Relaxed structures: Fm-3m LiF(100) on Immm RbO(013)

5 cells of LiF(100) on 1 of RbO(013), with [001] along [100]; the film is strained by +4.4% and −3.3% in the plane and +0.1% along its normal. The learned potential PET-MAD placed the film on the substrate, for up to three pairs of terminations. DFT then relaxed up to 6 Å on each side of the interface, with the rest of the substrate held and the rest of the film rigid, and the same atoms of each slab alone.

The interface (45 F, 45 Li, 18 O and 18 Rb atoms), relaxed in r2SCAN+rVV10:
126
Lattice="4.14 0 0 -2.07 9.5927 0 0 0 51.84" pbc="T T F"
Rb -0.037 1.328 6.656
O 2.036 0.003 7.821
O 2.036 1.413 8.381
Rb -0.016 6.883 8.586
Rb -0.029 0.16 9.738
O 2.053 5.692 9.986
O 2.052 7.118 10.471
Rb 2.064 3.019 10.69
Rb -0.013 5.788 11.821
O -0.005 1.675 12.103
O 0 3.08 12.655
Rb 2.07 8.545 12.952
Rb 2.07 1.744 13.982
O 0 7.208 14.279
O 0 8.618 14.834
Rb 0 4.49 15.131
Rb 2.07 7.282 16.161
O 2.07 3.153 16.458
O 2.07 4.563 17.013
Rb 2.07 0.435 17.31
Rb 0 3.227 18.34
O 2.07 8.691 18.637
O 0 0.508 19.192
Rb 2.07 5.972 19.489
Rb 0 8.765 20.519
O 0 4.636 20.816
O 0.009 6.035 21.365
Rb 0.055 1.947 21.64
Rb 2.096 4.704 22.783
O 2.136 0.617 23.052
O 2.133 2.05 23.487
Rb 0.133 7.604 23.676
Rb 0.073 0.826 24.879
O 2.215 6.346 25.012
O 2.215 7.698 25.677
Rb 0.145 6.241 26.644
F 0.411 0.422 29.215
F 2.484 2.339 29.23
F 0.412 4.269 29.234
Li -1.669 8.091 29.157
F 0.407 8.064 29.235
Li 2.482 0.404 29.26
Li 0.417 2.333 29.286
Li 2.487 4.244 29.308
F 2.478 6.153 29.253
Li 0.45 6.173 29.429
Li 0.415 0.404 31.211
F 2.485 0.416 31.234
F 0.416 2.333 31.241
Li 2.486 2.326 31.231
F -1.657 8.088 31.237
Li 0.412 8.104 31.231
Li 0.416 4.24 31.261
F 2.486 4.252 31.254
F 0.416 6.167 31.285
Li 2.494 6.183 31.257
F 0.417 0.416 33.229
Li 2.487 0.416 33.23
Li 0.418 2.327 33.234
F 2.487 2.333 33.231
F 0.417 4.248 33.239
Li 2.488 4.25 33.24
F 2.488 6.172 33.24
Li -1.654 8.095 33.229
F 0.417 8.093 33.234
Li 0.419 6.175 33.25
Li 0.418 0.416 35.223
F 2.488 0.416 35.223
F 0.418 2.334 35.223
Li 2.488 2.334 35.223
Li 0.418 4.253 35.223
F 2.488 4.253 35.223
F 0.418 6.172 35.223
Li 2.488 6.172 35.223
F -1.652 8.09 35.223
Li 0.418 8.09 35.223
F 0.418 0.416 37.208
Li 2.488 0.416 37.208
Li 0.418 2.334 37.208
F 2.488 2.334 37.208
F 0.418 4.253 37.208
Li 2.488 4.253 37.208
Li 0.418 6.172 37.208
F 2.488 6.172 37.208
Li -1.652 8.09 37.208
F 0.418 8.09 37.208
Li 0.418 0.416 39.192
F 2.488 0.416 39.192
F 0.418 2.334 39.192
Li 2.488 2.334 39.192
Li 0.418 4.253 39.192
F 2.488 4.253 39.192
F 0.418 6.172 39.192
Li 2.488 6.172 39.192
F -1.652 8.09 39.192
Li 0.418 8.09 39.192
F 0.418 0.416 41.176
Li 2.488 0.416 41.176
Li 0.418 2.334 41.176
F 2.488 2.334 41.176
F 0.418 4.253 41.176
Li 2.488 4.253 41.176
Li 0.418 6.172 41.176
F 2.488 6.172 41.176
Li -1.652 8.09 41.176
F 0.418 8.09 41.176
Li 0.429 0.416 43.173
F 2.487 0.416 43.164
F 0.417 2.335 43.164
Li 2.499 2.335 43.173
Li 0.429 4.253 43.173
F 2.487 4.253 43.164
F 0.417 6.172 43.164
Li 2.499 6.172 43.173
F -1.653 8.09 43.164
Li 0.429 8.09 43.173
Li 2.492 0.414 45.107
Li 0.422 2.332 45.107
Li 2.492 4.251 45.107
Li 0.422 6.169 45.107
Li -1.648 8.088 45.107
F 0.42 0.417 45.189
F 2.49 2.335 45.189
F 0.42 4.254 45.189
F 2.49 6.172 45.189
F 0.42 8.091 45.189

The slab of Immm RbO(013) alone (18 O and 18 Rb atoms), relaxed in r2SCAN+rVV10:
36
Lattice="4.14 0 0 -2.07 9.5927 0 0 0 33.6" pbc="T T F"
Rb -0.037 1.328 6.716
O 2.036 0.003 7.88
O 2.036 1.413 8.44
Rb -0.016 6.883 8.645
Rb -0.029 0.16 9.798
O 2.053 5.692 10.045
O 2.052 7.118 10.53
Rb 2.064 3.019 10.749
Rb -0.013 5.788 11.88
O -0.005 1.675 12.162
O 0 3.08 12.714
Rb 2.07 8.545 13.011
Rb 2.07 1.744 14.041
O 0 7.208 14.338
O 0 8.618 14.893
Rb 0 4.49 15.19
Rb 2.07 7.282 16.22
O 2.07 3.153 16.517
O 2.07 4.563 17.072
Rb 2.07 0.435 17.369
Rb 0 3.227 18.399
O 2.07 8.691 18.696
O 0 0.508 19.251
Rb 2.07 5.972 19.548
Rb 0 8.765 20.578
O 0 4.636 20.875
O 0.002 6.03 21.441
Rb 0.008 1.936 21.686
Rb 2.075 4.694 22.849
O 2.08 0.594 23.091
O 2.08 2.028 23.531
Rb 0.024 7.556 23.763
Rb 0.012 0.822 24.905
O 2.095 6.311 25.201
O 2.095 7.728 25.721
Rb 0.026 6.445 26.858

The strained slab of Fm-3m LiF(100) alone (45 F and 45 Li atoms), relaxed in r2SCAN+rVV10:
90
Lattice="4.14 0 0 -2.07 9.5927 0 0 0 30.24" pbc="T T F"
F 0.426 0.427 7.154
Li 2.502 0.425 7.215
Li 0.428 2.344 7.213
F 2.498 2.345 7.153
F 0.427 4.265 7.153
Li 2.497 4.264 7.213
Li 0.43 6.184 7.214
F 2.496 6.184 7.154
Li -1.637 8.101 7.214
F 0.425 8.101 7.154
Li 0.426 0.427 9.153
F 2.498 0.428 9.165
F 0.427 2.347 9.164
Li 2.499 2.346 9.152
Li 0.424 4.264 9.151
F 2.498 4.265 9.164
F 0.428 6.183 9.165
Li 2.496 6.183 9.152
F -1.643 8.102 9.166
Li 0.427 8.101 9.157
F 0.427 0.429 11.15
Li 0.429 2.349 11.149
F 2.496 2.348 11.15
Li 2.496 0.429 11.151
F 0.427 4.265 11.15
Li 2.497 4.265 11.151
Li 0.427 6.183 11.151
F 2.497 6.184 11.151
Li -1.646 8.102 11.151
F 0.428 8.102 11.151
Li 0.426 0.429 13.138
F 2.496 0.429 13.138
F 0.426 2.348 13.138
Li 2.496 2.348 13.138
Li 0.426 4.267 13.138
F 2.496 4.267 13.138
F 0.426 6.185 13.138
Li 2.496 6.185 13.138
F -1.644 8.104 13.138
Li 0.426 8.104 13.138
F 0.426 0.429 15.123
Li 2.496 0.429 15.123
Li 0.426 2.348 15.123
F 2.496 2.348 15.123
F 0.426 4.267 15.123
Li 2.496 4.267 15.123
Li 0.426 6.185 15.123
F 2.496 6.185 15.123
Li -1.644 8.104 15.123
F 0.426 8.104 15.123
Li 0.426 0.429 17.107
F 2.496 0.429 17.107
F 0.426 2.348 17.107
Li 2.496 2.348 17.107
Li 0.426 4.267 17.107
F 2.496 4.267 17.107
F 0.426 6.185 17.107
Li 2.496 6.185 17.107
F -1.644 8.104 17.107
Li 0.426 8.104 17.107
F 0.426 0.429 19.091
Li 2.496 0.429 19.091
Li 0.426 2.348 19.091
F 2.496 2.348 19.091
F 0.426 4.267 19.091
Li 2.496 4.267 19.091
Li 0.426 6.185 19.091
F 2.496 6.185 19.091
Li -1.644 8.104 19.091
F 0.426 8.104 19.091
Li 0.437 0.43 21.089
F 2.495 0.43 21.079
F 0.425 2.348 21.079
Li 2.507 2.348 21.089
Li 0.437 4.267 21.089
F 2.495 4.267 21.079
F 0.425 6.185 21.079
Li 2.507 6.185 21.089
F -1.645 8.104 21.079
Li 0.437 8.104 21.089
Li 2.5 0.427 23.022
Li 0.43 2.346 23.022
Li 2.5 4.265 23.022
Li 0.43 6.183 23.022
Li -1.64 8.102 23.022
F 0.428 0.43 23.104
F 2.498 2.349 23.104
F 0.428 4.267 23.104
F 2.498 6.186 23.104
F 0.428 8.104 23.104
